Relaxed structures from a DFT study of interstitial Mo in InAl7N8 (Cm)

They can include metastable forms and reference structures, such as a clean host or a free molecule. Learned potentials proposed many of the starting structures, and made any amorphous part.

A periodic cell (Al56In8MoN64, charge +4), relaxed in r2SCAN:
129
Lattice="-10.1702 -6.3149 -0.003 10.1702 -6.3149 0.003 0.0301 -6.3149 10.9582" pbc="T T T"
N -2.939 -9.471 0.009
Al -0.014 -9.471 0.03
N 1.945 -9.471 0.017
Al -5.048 -6.292 -0.003
N -3.119 -6.315 0.021
Al 5.122 -6.334 0
N 7.051 -6.312 0.023
N 2.19 -3.155 0.075
Al -2.517 -11.033 0.962
Al 2.573 -11.002 0.951
N -0.638 -10.95 1.02
N -0.638 -7.993 1.02
Al -2.517 -7.909 0.962
Al 2.572 -7.941 0.951
N -5.618 -7.756 1.012
N 4.473 -7.783 1.007
Al 7.536 -7.815 1.02
Al -7.405 -7.627 0.998
Al 2.764 -5.001 1.001
N 4.551 -4.87 1.016
N -5.697 -4.843 1.004
Al -2.634 -4.812 1.017
N -0.66 -4.597 1.073
N -0.66 -1.715 1.072
Mo 0.941 -3.153 1.349
N -8.336 -7.961 2.691
N 1.834 -4.666 2.693
Al -5.043 -11.061 2.776
N -3.158 -11.057 2.77
Al 5.057 -11.071 2.775
Al 0 -10.998 2.761
N 1.917 -11.032 2.754
Al -5.043 -7.88 2.776
N -3.158 -7.886 2.77
Al -0.001 -7.946 2.76
N 1.916 -7.911 2.754
Al 5.058 -7.871 2.775
N 6.997 -7.858 2.802
N -3.175 -4.767 2.799
Al -0.161 -14.073 2.904
Al -0.161 -4.87 2.905
N -0.7 -9.472 3.533
N -5.828 -6.338 3.503
N 4.342 -6.289 3.506
N -0.68 -3.157 3.489
N -5.653 -9.471 3.65
Al -2.529 -12.581 3.698
Al 2.475 -12.58 3.686
N -0.609 -12.54 3.729
Al -7.53 -9.471 3.707
Al -2.577 -9.471 3.669
Al 2.594 -9.471 3.669
N 4.516 -9.471 3.67
Al 7.542 -9.471 3.684
Al -2.53 -6.361 3.697
N -0.61 -6.404 3.729
Al 2.474 -6.362 3.685
In 0.006 -15.786 5.513
N -2.985 -12.635 5.496
N 1.921 -12.632 5.501
In 5.079 -12.627 5.481
N -8.062 -9.471 5.474
Al -5.093 -9.471 5.523
N -3.151 -9.471 5.505
In 0.009 -9.472 5.49
N 2.121 -9.471 5.489
Al 5.073 -9.471 5.528
N 7.034 -9.471 5.514
N -2.985 -6.307 5.495
N 1.921 -6.311 5.5
In 5.079 -6.316 5.481
Al -0.022 -12.606 5.567
Al -0.022 -6.337 5.567
Al -2.534 -14.204 6.444
Al 2.548 -14.21 6.434
Al -2.542 -11.061 6.416
Al 7.636 -11.053 6.447
Al -7.622 -11.047 6.431
Al 2.557 -11.045 6.431
Al -2.542 -7.882 6.416
Al 2.557 -7.897 6.432
N -0.654 -14.088 6.499
N -0.666 -11.153 6.507
N -5.756 -10.936 6.472
N 4.431 -10.937 6.499
N -5.756 -8.006 6.472
N 4.43 -8.005 6.499
N -0.666 -7.79 6.507
N -0.654 -4.854 6.5
N -3.151 -14.228 8.249
Al 0.007 -14.191 8.242
N 1.923 -14.187 8.238
Al 5.058 -14.205 8.208
N -8.248 -11.07 8.234
Al -5.112 -11.052 8.205
N -3.209 -11.069 8.21
Al -0.009 -11.068 8.229
Al 10.177 -11.066 8.245
Al 5.115 -11.037 8.227
N -3.21 -7.873 8.21
Al -0.01 -7.875 8.229
Al 5.115 -7.905 8.227
N 1.909 -11.059 8.26
N 7.019 -11.029 8.252
N 1.909 -7.884 8.261
Al -2.618 -9.471 8.936
N -0.684 -12.615 9.022
N -5.76 -9.471 8.987
N -0.691 -9.472 9.038
Al 2.573 -9.471 9.018
N 4.423 -9.471 8.997
N -0.684 -6.327 9.022
Al -2.458 -15.786 9.132
N -0.541 -15.786 9.149
Al 2.504 -15.786 9.118
Al -7.55 -12.619 9.108
N -5.638 -12.636 9.141
Al -2.572 -12.636 9.113
Al 2.619 -12.639 9.111
N 4.531 -12.62 9.144
Al 7.598 -12.621 9.116
Al -0.952 -9.471 10.827
In -5.005 -15.786 10.931
In -10.106 -12.617 10.948
N -8.002 -12.576 10.949
In -5.046 -9.471 10.925
N -2.836 -9.471 10.944
N 2.168 -12.682 10.952
In 0.063 -12.641 10.952

A periodic cell (Al56In8MoN64, charge +2, atomic moments summing to 1.7 μB), relaxed in r2SCAN:
129
Lattice="-10.1702 -6.3149 -0.003 10.1702 -6.3149 0.003 0.0301 -6.3149 10.9582" pbc="T T T"
N -2.96 -9.472 0.011
Al -0.018 -9.473 0.037
N 1.943 -9.472 0.028
N -8.024 -6.286 0.001
Al -5.075 -6.301 0.014
N -3.147 -6.327 0.017
N 2.146 -6.344 0.003
Al 5.096 -6.327 0.017
N 7.024 -6.302 0.02
N 2.268 -3.157 0.083
Al -7.459 -7.791 0.922
Al 2.711 -4.838 0.925
Al -2.531 -11.034 0.961
Al 2.57 -11.028 0.96
N -0.647 -10.945 1.02
N -0.647 -8.001 1.02
Al -2.531 -7.911 0.961
Al 2.571 -7.916 0.959
N 4.47 -7.793 1.016
Al 7.544 -7.802 1.016
N -5.635 -7.743 1.028
N 4.534 -4.886 1.032
N -5.701 -4.836 1.013
Al -2.627 -4.827 1.014
N -0.738 -4.692 1.076
N -0.738 -1.624 1.076
Mo 0.797 -3.158 1.578
N -8.286 -7.88 2.74
N 1.885 -4.751 2.743
Al -5.064 -11.072 2.775
N -3.167 -11.058 2.775
Al 5.059 -11.07 2.783
Al 0.001 -10.994 2.76
N 1.916 -11.026 2.765
Al 0 -7.953 2.76
Al -5.064 -7.873 2.775
N -3.167 -7.887 2.775
N 1.916 -7.919 2.764
Al 5.059 -7.874 2.783
N 6.984 -7.859 2.807
N -3.187 -4.77 2.805
Al -0.132 -14.012 2.875
Al -0.132 -4.934 2.876
N -0.664 -3.158 3.448
N -0.706 -9.473 3.541
N -5.803 -6.322 3.528
N 4.368 -6.307 3.531
Al -2.537 -12.584 3.7
Al 2.49 -12.604 3.668
N -0.62 -12.518 3.748
Al -7.552 -9.473 3.683
N -5.658 -9.472 3.657
Al -2.587 -9.473 3.669
Al 2.593 -9.472 3.674
N 4.513 -9.472 3.678
Al 7.558 -9.472 3.661
Al -2.538 -6.362 3.7
N -0.621 -6.428 3.748
Al 2.49 -6.341 3.668
N -2.981 -12.632 5.506
N 1.932 -12.622 5.51
In 5.081 -12.626 5.497
N -8.057 -9.472 5.477
Al -5.102 -9.472 5.52
N -3.153 -9.472 5.511
In 0.013 -9.473 5.495
N 2.123 -9.472 5.496
Al 5.078 -9.472 5.528
N 7.046 -9.472 5.504
N -2.982 -6.312 5.506
N 1.932 -6.323 5.51
In 5.082 -6.318 5.496
In 0.011 -3.158 5.477
Al -0.009 -12.601 5.57
Al -0.009 -6.344 5.571
Al -2.527 -14.206 6.442
Al 2.545 -14.208 6.435
Al -7.625 -11.051 6.431
Al -2.539 -11.058 6.428
Al 7.643 -11.054 6.445
Al -2.539 -7.887 6.428
N -0.646 -14.096 6.491
N -0.664 -11.153 6.516
Al 2.559 -11.038 6.452
N -5.755 -10.934 6.484
N 4.436 -10.932 6.504
N -5.755 -8.01 6.484
N 4.436 -8.011 6.504
Al 2.559 -7.906 6.452
N -0.665 -7.793 6.516
N -0.646 -4.849 6.491
N -3.152 -14.228 8.245
Al 0.006 -14.194 8.241
N 1.922 -14.19 8.243
Al 5.057 -14.209 8.222
N -8.249 -11.069 8.24
Al -5.113 -11.051 8.218
N -3.209 -11.064 8.221
Al -0.002 -11.066 8.241
Al 10.176 -11.065 8.243
Al 5.106 -11.029 8.238
N 7.018 -11.031 8.248
N -3.209 -7.881 8.221
Al -0.002 -7.878 8.241
Al 5.106 -7.915 8.238
N 1.909 -11.055 8.266
N 1.909 -7.889 8.266
N -0.691 -12.624 9.014
N -5.763 -9.472 9.001
Al -2.6 -9.473 8.977
N -0.686 -9.473 9.049
N 4.423 -9.472 8.996
N -0.691 -6.32 9.013
Al -2.474 -15.787 9.14
N -0.551 -15.787 9.149
Al 2.502 -15.787 9.132
Al -7.561 -12.631 9.12
N -5.644 -12.636 9.142
Al -2.579 -12.638 9.123
Al 2.61 -12.628 9.122
N 4.526 -12.623 9.145
Al 7.591 -12.622 9.126
Al 2.541 -9.472 9.148
In -10.1 -12.622 10.946
In 0.07 -12.639 10.949
In -5.029 -9.472 10.939
Al -0.867 -9.473 10.867
N -2.82 -9.473 10.952
In 5.118 -9.473 10.957

A periodic cell (Al56In8MoN64), relaxed in r2SCAN:
129
Lattice="-10.1702 -6.3149 -0.003 10.1702 -6.3149 0.003 0.0301 -6.3149 10.9582" pbc="T T T"
N -2.965 -9.48 0.004
Al -0.035 -9.485 0.036
N 1.914 -9.481 0.024
N -8.042 -6.326 -0.002
Al -5.108 -6.315 0.027
N -3.154 -6.312 0.022
In -0.014 -6.316 0.006
N 2.096 -6.316 0.004
Al 5.039 -6.319 0.034
N 6.987 -6.321 0.03
N 1.923 -3.15 0.021
N -2.99 -3.147 0.006
Al -0.026 -3.15 0.029
Al -2.54 -11.079 0.924
Al 2.535 -11.057 0.943
Al -7.609 -7.897 0.949
Al -2.514 -7.9 0.949
Al 2.522 -7.895 0.949
Al -2.543 -4.71 0.917
Al 2.525 -4.735 0.941
N -0.664 -10.974 0.981
N -0.646 -8.016 1.014
Al 7.618 -7.892 0.956
N -5.731 -7.783 1.01
N 4.403 -7.782 1.012
N -5.765 -4.85 0.992
N 4.393 -4.849 0.991
N -0.67 -4.603 0.989
N -0.672 -1.693 1.011
N -3.272 -11.199 2.691
Al -0.01 -11.092 2.723
Al 5.016 -11.036 2.736
Al -5.081 -7.876 2.749
N -3.161 -7.875 2.746
Al 5.006 -4.795 2.732
Al -0.01 -4.664 2.726
N -3.261 -4.626 2.688
Al -0.003 -1.596 2.744
N 1.911 -11.047 2.757
N -8.255 -7.913 2.753
Al -0.006 -7.949 2.779
N 1.896 -7.921 2.76
Al 5.052 -7.875 2.753
N 6.965 -7.872 2.757
N 1.909 -4.704 2.753
N -0.824 -9.635 3.399
Al -2.715 -9.683 3.523
N -5.781 -6.311 3.512
N 4.333 -6.332 3.531
Al -2.567 -6.064 3.538
N -0.723 -3.124 3.512
Al -2.496 -12.668 3.645
Al 2.494 -12.636 3.648
Al -7.572 -9.471 3.645
Al 7.564 -9.424 3.65
N -0.634 -6.151 3.588
N -0.576 -12.663 3.654
N -5.641 -9.481 3.653
Al 2.581 -9.473 3.651
N 4.49 -9.463 3.667
Al 2.449 -6.319 3.652
Mo -1.675 -7.9 4.573
N -2.949 -12.629 5.478
Al -0.008 -12.634 5.505
N 1.951 -12.635 5.499
N -8.034 -9.472 5.474
Al -5.098 -9.477 5.516
N -3.153 -9.491 5.517
In 0.096 -9.477 5.463
N 2.178 -9.487 5.495
Al 5.068 -9.47 5.516
N 7.024 -9.463 5.503
In -5.069 -6.317 5.472
N -2.95 -6.279 5.5
Al 0.009 -6.338 5.522
N 1.942 -6.321 5.512
In 5.106 -6.313 5.47
In 0.019 -3.168 5.46
Al -2.519 -14.204 6.433
Al 2.559 -14.214 6.433
Al -2.499 -11.051 6.43
Al 2.576 -11.065 6.443
Al -7.615 -11.05 6.432
Al 2.569 -7.895 6.44
N -0.641 -14.1 6.485
N -0.624 -11.16 6.484
Al 7.667 -11.033 6.45
N -5.734 -10.942 6.49
N 4.452 -10.944 6.496
N -5.725 -8.008 6.499
N 4.445 -8.001 6.496
N -0.631 -4.847 6.495
N -0.752 -7.752 6.641
Al -2.629 -7.868 6.676
N -3.16 -14.227 8.239
Al 0.001 -14.192 8.23
N 1.918 -14.193 8.239
N -8.255 -11.078 8.239
Al 0.003 -11.065 8.233
N 1.918 -11.065 8.241
Al -5.081 -11.035 8.231
N -3.162 -11.032 8.24
Al 5.089 -11.033 8.24
N 1.921 -7.879 8.247
Al 5.097 -7.912 8.235
Al 0 -4.762 8.238
Al 5.022 -14.226 8.274
N 7.004 -11.031 8.254
Al 0 -7.877 8.275
N -3.254 -7.913 8.381
N -0.695 -12.629 8.997
N -5.81 -9.49 9.004
N 4.391 -9.47 9.001
N -0.708 -6.309 9.024
Al -2.475 -15.785 9.132
N -0.558 -15.787 9.138
Al 2.479 -15.797 9.132
Al -7.559 -12.633 9.126
N -5.639 -12.632 9.136
Al -2.581 -12.631 9.126
Al 2.584 -12.625 9.135
N 4.497 -12.618 9.149
Al 2.504 -9.473 9.131
Al 7.579 -12.614 9.171
Al -2.485 -9.488 9.16
N -0.567 -9.48 9.159
In 0.054 -6.335 10.948
In 5.105 -15.783 10.953
In 5.125 -9.477 10.953

A periodic cell (Al56In8MoN64, charge +1, atomic moments summing to 0.9 μB), relaxed in r2SCAN:
129
Lattice="-10.1702 -6.3149 -0.003 10.1702 -6.3149 0.003 0.0301 -6.3149 10.9582" pbc="T T T"
N -2.989 -9.472 0.012
Al -0.026 -9.472 0.041
N 1.935 -9.472 0.033
N -8.032 -6.285 0.003
Al -5.092 -6.307 0.024
N -3.162 -6.329 0.018
N 2.139 -6.345 0.005
Al 5.078 -6.322 0.027
N 7.008 -6.301 0.021
N 2.342 -3.156 0.028
In 5.035 -3.157 0.006
Al -7.506 -7.828 0.915
Al 2.663 -4.8 0.918
Al -2.549 -11.032 0.96
Al 2.564 -11.034 0.964
N -0.661 -10.941 1.02
N -0.661 -8.004 1.02
Al -2.549 -7.913 0.96
Al 2.564 -7.91 0.964
N 4.462 -7.796 1.02
Al 7.55 -7.802 1.015
N -5.66 -7.736 1.04
N 4.509 -4.893 1.042
N -5.709 -4.833 1.017
Al -2.621 -4.828 1.013
N -0.755 -4.707 1.07
N -0.755 -1.608 1.07
Mo 0.821 -3.158 1.646
N -3.176 -11.06 2.779
Al 5.058 -11.068 2.786
Al -0.007 -10.999 2.76
N 1.911 -11.023 2.77
N -8.258 -7.856 2.782
Al -5.08 -7.869 2.777
N -3.175 -7.885 2.779
Al -0.007 -7.948 2.76
N 1.91 -7.922 2.769
Al 5.058 -7.877 2.785
N 6.975 -7.863 2.807
N -3.196 -4.767 2.805
N 1.912 -4.774 2.785
Al 5.09 -4.76 2.78
Al -0.114 -14.033 2.866
Al -0.114 -4.912 2.866
N -0.713 -9.473 3.542
N -5.796 -6.312 3.54
N 4.374 -6.317 3.543
N -0.679 -3.158 3.474
Al -2.534 -12.591 3.695
Al 2.494 -12.606 3.671
N -0.619 -12.528 3.742
Al -7.555 -9.472 3.688
N -5.655 -9.472 3.669
Al -2.596 -9.473 3.668
Al 2.589 -9.472 3.673
N 4.508 -9.472 3.681
Al 7.564 -9.473 3.662
Al -2.534 -6.355 3.695
N -0.619 -6.417 3.741
Al 2.494 -6.339 3.671
In -5.082 -12.631 5.497
N -2.974 -12.632 5.508
N 1.936 -12.618 5.519
In 5.088 -12.628 5.5
N -8.052 -9.472 5.493
Al -5.104 -9.472 5.525
N -3.153 -9.472 5.516
In 0.015 -9.473 5.493
N 2.125 -9.472 5.498
Al 5.079 -9.472 5.529
N 7.044 -9.472 5.509
N -2.974 -6.313 5.508
N 1.936 -6.327 5.519
In 0.017 -3.158 5.478
Al -0.006 -12.604 5.565
Al -0.006 -6.341 5.565
Al -2.52 -14.206 6.443
Al 2.545 -14.206 6.441
Al -7.625 -11.053 6.438
Al -2.535 -11.057 6.433
Al 7.649 -11.053 6.446
Al -2.536 -7.887 6.433
N -0.642 -14.095 6.495
N -0.662 -11.153 6.516
Al 2.562 -11.04 6.453
N -5.752 -10.935 6.492
N 4.44 -10.934 6.503
N -5.753 -8.009 6.492
N 4.44 -8.01 6.503
Al 2.562 -7.904 6.453
N -0.662 -7.792 6.516
N -0.642 -4.85 6.496
N -3.148 -14.223 8.244
Al 0.004 -14.194 8.245
Al 5.058 -14.21 8.23
N -8.25 -11.069 8.247
N -3.206 -11.059 8.226
Al 0.002 -11.065 8.244
Al 10.174 -11.066 8.248
Al -5.112 -11.049 8.227
Al 5.112 -11.032 8.236
N 7.022 -11.036 8.247
N -3.207 -7.886 8.227
Al 0.002 -7.88 8.244
Al 5.113 -7.912 8.236
N 1.92 -14.19 8.25
N 1.912 -11.056 8.257
N 1.913 -7.888 8.258
N -0.692 -12.624 9.013
N -5.765 -9.472 9.009
Al -2.588 -9.473 8.999
N 4.444 -9.472 8.973
N -0.692 -6.321 9.013
Al -2.487 -15.787 9.147
Al 2.5 -15.787 9.14
Al -7.565 -12.636 9.127
N -5.647 -12.636 9.143
Al -2.579 -12.635 9.129
Al 2.606 -12.623 9.13
N 4.523 -12.623 9.146
Al 7.591 -12.625 9.132
N -0.679 -9.472 9.056
Al 2.558 -9.472 9.142
N -0.559 -15.787 9.152
In -5.021 -9.472 10.948
Al -0.817 -9.473 10.89
In -10.106 -12.626 10.952
In 0.064 -12.634 10.955
N -2.819 -9.473 10.956

A periodic cell (Al56In8MoN64, charge +3, atomic moments summing to 2.6 μB), relaxed in r2SCAN:
129
Lattice="-10.1702 -6.3149 -0.003 10.1702 -6.3149 0.003 0.0301 -6.3149 10.9582" pbc="T T T"
N -2.944 -9.473 0.009
Al -0.014 -9.472 0.033
N 1.946 -9.472 0.028
N -8.025 -6.29 0.001
Al -5.069 -6.303 0.011
N -3.135 -6.322 0.019
N 2.145 -6.34 0.003
Al 5.101 -6.326 0.014
N 7.035 -6.308 0.022
N 2.206 -3.157 0.087
Al -7.445 -7.79 0.902
Al 2.725 -4.84 0.905
Al -2.524 -11.034 0.96
N -0.641 -10.952 1.018
Al 2.573 -11.029 0.956
N -0.642 -7.993 1.018
Al -2.524 -7.91 0.96
Al 2.573 -7.915 0.956
N -5.631 -7.754 1.021
N 4.475 -7.788 1.014
Al 7.536 -7.808 1.015
N 4.538 -4.875 1.024
N -5.696 -4.841 1.012
Al -2.634 -4.822 1.013
N -0.699 -4.635 1.058
N -0.699 -1.681 1.058
Mo 0.804 -3.158 1.617
N -8.309 -7.92 2.722
N 1.862 -4.71 2.725
Al -5.058 -11.068 2.771
N -3.167 -11.055 2.77
Al 5.057 -11.074 2.782
Al 0.003 -10.991 2.757
N 1.917 -11.034 2.76
Al 0.002 -7.956 2.757
Al -5.058 -7.876 2.77
N -3.166 -7.891 2.77
N 1.916 -7.911 2.76
Al 5.057 -7.871 2.781
N 6.995 -7.858 2.805
N -3.176 -4.772 2.803
Al -0.178 -14.02 2.909
Al -0.179 -4.926 2.91
N -0.705 -9.473 3.535
N -5.809 -6.331 3.521
N 4.362 -6.298 3.524
N -0.672 -3.158 3.463
Al -2.548 -12.573 3.703
Al 2.488 -12.604 3.669
N -0.628 -12.511 3.745
Al -7.518 -9.473 3.724
N -5.649 -9.472 3.662
Al -2.584 -9.473 3.668
Al 2.594 -9.472 3.671
N 4.518 -9.472 3.674
Al 7.537 -9.473 3.674
Al -2.548 -6.372 3.703
N -0.629 -6.435 3.744
Al 2.487 -6.342 3.669
In 0.01 -15.787 5.502
N -2.988 -12.634 5.504
N 1.928 -12.628 5.504
In 5.075 -12.626 5.495
N -8.06 -9.472 5.489
Al -5.091 -9.472 5.529
N -3.15 -9.472 5.509
In 0.011 -9.472 5.491
N 2.121 -9.472 5.49
Al 5.071 -9.472 5.53
N 7.039 -9.472 5.508
N -2.988 -6.311 5.504
N 1.927 -6.316 5.504
In 5.075 -6.318 5.495
Al -0.012 -12.6 5.573
Al -0.013 -6.345 5.573
Al -2.535 -14.204 6.445
Al 2.547 -14.205 6.442
Al -7.624 -11.054 6.439
Al -2.541 -11.06 6.423
Al 7.635 -11.055 6.448
Al 2.556 -11.038 6.447
Al -2.541 -7.884 6.423
Al 2.556 -7.906 6.447
N -0.653 -14.091 6.492
N -0.668 -11.151 6.511
N -5.756 -10.934 6.482
N 4.432 -10.933 6.503
N -5.756 -8.01 6.482
N 4.431 -8.011 6.504
N -0.667 -7.793 6.511
N -0.653 -4.853 6.492
N -3.158 -14.231 8.247
Al 0.004 -14.193 8.242
N 1.92 -14.188 8.245
Al 5.054 -14.206 8.219
N -8.251 -11.071 8.242
Al -5.116 -11.054 8.216
N -3.213 -11.068 8.215
Al -0.004 -11.071 8.232
Al 10.175 -11.066 8.244
Al 5.101 -11.028 8.238
N -3.213 -7.877 8.215
Al -0.004 -7.874 8.232
Al 5.1 -7.916 8.238
N 1.905 -11.057 8.262
N 7.013 -11.029 8.25
N 1.906 -7.888 8.263
Al -2.616 -9.473 8.949
N -0.693 -12.621 9.013
N -5.763 -9.472 8.995
N -0.688 -9.473 9.038
N 4.408 -9.472 9.002
N -0.693 -6.323 9.013
Al -2.469 -15.787 9.135
N -0.548 -15.787 9.147
Al 2.501 -15.787 9.129
Al -7.559 -12.63 9.116
N -5.644 -12.637 9.144
Al -2.581 -12.639 9.118
Al 2.611 -12.629 9.119
N 4.526 -12.622 9.147
Al 7.589 -12.62 9.121
Al 2.529 -9.472 9.136
Al -0.922 -9.473 10.827
In -5.023 -15.787 10.942
In -10.098 -12.622 10.939
In 0.072 -12.638 10.942
In -5.044 -9.472 10.935
N -2.828 -9.473 10.945

A periodic cell (Al56In8MoN64, charge +5, atomic moments summing to 0.9 μB), relaxed in r2SCAN:
129
Lattice="-10.1702 -6.3149 -0.003 10.1702 -6.3149 0.003 0.0301 -6.3149 10.9582" pbc="T T T"
N -2.936 -9.473 0.007
Al -0.016 -9.473 0.024
N 1.944 -9.473 0.014
N -3.116 -6.314 0.02
N 7.054 -6.316 0.021
N 2.117 -3.157 0.081
Al 2.572 -11.002 0.945
Al 2.572 -7.943 0.945
Al -2.518 -11.034 0.959
N -0.64 -10.954 1.017
N -0.64 -7.991 1.016
Al -2.518 -7.911 0.959
N -5.62 -7.764 1.007
N 4.474 -7.781 1.004
Al 7.515 -7.819 1.015
Al -7.397 -7.617 0.983
Al 2.773 -5.014 0.987
N 4.55 -4.865 1.01
N -5.696 -4.848 1.001
Al -2.655 -4.811 1.013
N -0.62 -4.557 1.058
N -0.619 -1.758 1.058
Mo 0.944 -3.157 1.428
N 1.913 -11.035 2.748
N -8.359 -7.995 2.663
N 1.913 -7.91 2.748
N 1.812 -4.635 2.667
Al -5.043 -11.06 2.772
N -3.163 -11.055 2.765
Al 5.055 -11.074 2.772
Al -0.003 -10.995 2.756
Al -0.003 -7.951 2.755
Al -5.043 -7.884 2.772
N -3.163 -7.89 2.765
Al 5.055 -7.871 2.772
N 7.004 -7.858 2.801
N -3.167 -4.771 2.798
Al -0.215 -14.075 2.925
Al -0.214 -4.87 2.924
N -0.703 -9.473 3.528
N -5.835 -6.344 3.497
N 4.336 -6.285 3.5
N -0.691 -3.158 3.497
N -5.653 -9.472 3.649
Al -2.542 -12.571 3.699
Al 2.478 -12.558 3.7
N -0.618 -12.532 3.726
Al -7.51 -9.473 3.736
Al -2.579 -9.472 3.667
Al 2.594 -9.473 3.666
N 4.517 -9.472 3.665
Al 7.522 -9.472 3.694
Al -2.542 -6.373 3.699
N -0.617 -6.413 3.725
Al 2.478 -6.388 3.7
In -0.003 -15.787 5.528
N -2.992 -12.637 5.493
N 1.914 -12.634 5.498
In 5.075 -12.628 5.482
N -8.071 -9.472 5.478
Al -5.088 -9.472 5.529
N -3.153 -9.472 5.501
In 0.005 -9.473 5.486
N 2.117 -9.473 5.482
Al 5.065 -9.472 5.529
N 7.026 -9.472 5.517
N -2.992 -6.308 5.492
N 1.914 -6.311 5.498
In 5.075 -6.317 5.482
Al -0.028 -12.605 5.568
Al -0.028 -6.34 5.568
Al -2.543 -14.204 6.445
Al 2.544 -14.209 6.437
Al -7.626 -11.051 6.434
Al -2.547 -11.062 6.411
Al 7.627 -11.055 6.448
Al 2.552 -11.044 6.429
Al -2.547 -7.882 6.41
Al 2.552 -7.901 6.429
N -0.662 -14.086 6.498
N -0.673 -11.152 6.501
N -5.762 -10.937 6.468
N 4.424 -10.938 6.496
N -5.762 -8.007 6.468
N 4.424 -8.006 6.496
N -0.673 -7.792 6.5
N -0.662 -4.859 6.498
N -3.159 -14.231 8.25
Al 0.002 -14.192 8.24
N 1.917 -14.188 8.236
Al 5.052 -14.204 8.204
N -8.254 -11.072 8.233
Al -5.118 -11.055 8.2
N -3.216 -11.073 8.204
Al -0.014 -11.072 8.219
Al 10.172 -11.068 8.243
Al 5.108 -11.038 8.225
N -3.216 -7.872 8.204
Al -0.014 -7.873 8.219
Al 5.108 -7.907 8.225
N 1.901 -11.062 8.256
N 7.012 -11.029 8.252
N 1.902 -7.883 8.256
Al -2.629 -9.472 8.913
N -0.691 -12.614 9.018
N -5.764 -9.472 8.98
N -0.692 -9.473 9.027
Al 2.562 -9.472 8.999
N 4.408 -9.472 8.998
N -0.691 -6.332 9.018
Al -2.46 -15.787 9.127
N -0.543 -15.787 9.145
Al 2.499 -15.788 9.113
Al -7.553 -12.62 9.101
N -5.643 -12.638 9.14
Al -2.579 -12.638 9.106
Al 2.616 -12.64 9.104
N 4.527 -12.621 9.143
Al 7.592 -12.622 9.109
Al -0.98 -9.473 10.794
In -4.995 -15.787 10.919
N 2.161 -12.683 10.948
In -10.11 -12.612 10.937
N -8.008 -12.577 10.945
Al -5.018 -12.609 10.948
In 0.06 -12.648 10.94
In -5.062 -9.472 10.918
N -2.839 -9.472 10.945
Al 5.153 -12.65 10.951

A periodic cell (Al56In8MoN64), relaxed in r2SCAN:
129
Lattice="-10.1702 -6.3149 -0.003 10.1702 -6.3149 0.003 0.0301 -6.3149 10.9582" pbc="T T T"
N -2.99 -9.472 0.01
Al -0.033 -9.472 0.04
N 1.92 -9.472 0.035
N -8.04 -6.308 0.01
Al -5.116 -6.307 0.037
N -3.158 -6.309 0.031
N 2.13 -6.321 0.013
Al 5.054 -6.322 0.04
N 7.012 -6.321 0.034
In -5.073 -3.158 0
Al -2.555 -11.047 0.96
Al 2.547 -11.05 0.971
N -0.673 -10.938 1.019
N -0.673 -8.007 1.019
Al -7.604 -7.899 0.97
Al -2.555 -7.897 0.96
Al 2.547 -7.894 0.971
Al 7.641 -7.89 0.961
N -5.74 -7.771 1.016
N 4.432 -7.788 1.026
N 4.43 -4.859 1.019
N -5.739 -4.842 1.024
Al -2.528 -4.739 0.959
Al 2.567 -4.73 0.972
N -0.635 -4.629 1.023
N -0.636 -1.685 1.022
Mo 0.919 -3.155 1.848
N -3.214 -11.057 2.763
Al 5.085 -11.063 2.766
Al -0.021 -10.994 2.761
N 1.895 -11.001 2.776
Al -0.021 -7.952 2.762
Al -5.122 -7.876 2.763
N -3.214 -7.888 2.763
N 1.895 -7.944 2.776
Al 5.086 -7.882 2.766
N 7.011 -7.872 2.774
N -3.16 -4.758 2.771
Al 5.048 -4.754 2.766
Al -0.111 -14 2.883
N -8.342 -7.726 2.878
Al -0.111 -4.946 2.884
N 1.828 -4.903 2.88
N -0.744 -9.473 3.534
N -5.787 -6.296 3.534
N 4.383 -6.334 3.537
N -0.674 -3.158 3.516
Al -7.57 -9.472 3.634
Al -2.564 -12.589 3.682
Al 2.494 -12.565 3.692
N -0.668 -12.502 3.737
N -5.666 -9.472 3.676
Al -2.628 -9.473 3.66
Al 2.594 -9.472 3.663
N 4.52 -9.472 3.673
Al 7.589 -9.473 3.66
Al -2.564 -6.356 3.681
N -0.669 -6.444 3.737
Al 2.494 -6.38 3.692
N -2.989 -12.631 5.507
Al -0.018 -12.606 5.547
N 1.93 -12.603 5.532
In 5.079 -12.629 5.5
In -10.135 -9.473 5.485
N -8.036 -9.472 5.486
Al -5.122 -9.472 5.526
N -3.17 -9.473 5.512
In 0.007 -9.473 5.478
N 2.121 -9.472 5.487
Al 5.082 -9.472 5.52
N 7.038 -9.472 5.507
N -2.989 -6.314 5.507
Al -0.019 -6.339 5.548
N 1.929 -6.341 5.532
In 5.079 -6.315 5.5
Al -2.53 -14.205 6.441
Al 2.542 -14.205 6.435
Al -7.629 -11.054 6.432
Al -2.55 -11.05 6.438
Al 7.64 -11.055 6.444
Al 2.558 -11.042 6.438
Al -2.55 -7.895 6.438
Al 2.558 -7.902 6.438
N -0.651 -14.092 6.495
N -0.678 -11.156 6.49
N -5.754 -10.938 6.502
N 4.436 -10.928 6.501
N -5.754 -8.006 6.502
N 4.436 -8.016 6.501
N -0.678 -7.79 6.49
N -0.652 -4.854 6.496
N -3.167 -14.227 8.248
Al -0.003 -14.191 8.24
Al 5.063 -14.22 8.242
N -8.26 -11.069 8.248
Al -0.006 -11.084 8.204
N 1.904 -11.076 8.216
Al 10.168 -11.068 8.243
Al -5.108 -11.04 8.239
N -3.2 -11.046 8.24
Al 5.089 -11.032 8.239
N -3.201 -7.899 8.24
Al -0.007 -7.862 8.204
N 1.904 -7.868 8.216
Al 5.089 -7.912 8.239
N 1.91 -14.19 8.251
N 7.003 -11.033 8.251
N -0.704 -12.627 9.003
N -5.789 -9.472 9.012
N -0.656 -9.473 9.003
N 4.393 -9.472 8.99
N -0.704 -6.318 9.003
Al -2.489 -15.787 9.141
N -0.568 -15.787 9.148
Al 2.489 -15.787 9.141
Al -7.574 -12.64 9.133
N -5.652 -12.636 9.146
Al -2.593 -12.629 9.135
Al 2.596 -12.619 9.136
N 4.518 -12.623 9.149
Al 7.577 -12.631 9.137
Al -2.549 -9.473 9.088
Al 2.5 -9.472 9.071
Al -0.122 -9.472 10.747
N 1.87 -9.472 10.777
In -10.111 -12.617 10.948
In 0.058 -12.642 10.952
N -2.912 -9.472 10.955
In 5.09 -9.473 10.956
